Relaxed point defects in PtGeNi6 (Fm-3m)

Each is one defect in a periodic cell, named by the atoms that it adds and removes. Nearby atoms may have rearranged, and its site needn't be the most stable one. Unless it was free, the lattice is the bulk crystal's, which may come from another functional.

One interstitial H atom (GeHNi6Pt, net moment 1.9 μB), relaxed in r2SCAN with the lattice free:
9
Lattice="3.6017 0 -3.6017 -3.6017 -3.6017 0 0 3.6017 -3.6017" pbc="T T T"
Ni -0.013 -1.775 -5.407
Ni 1.807 0.044 -5.407
Pt 0.006 -3.576 -3.606
Ni -1.795 -1.775 -3.624
Ni 1.807 -1.775 -3.587
Ge 0.006 0.026 -3.606
Ni -1.795 -3.594 -1.805
H -1.795 -1.775 -1.805
Ni 0.024 -1.775 -1.805
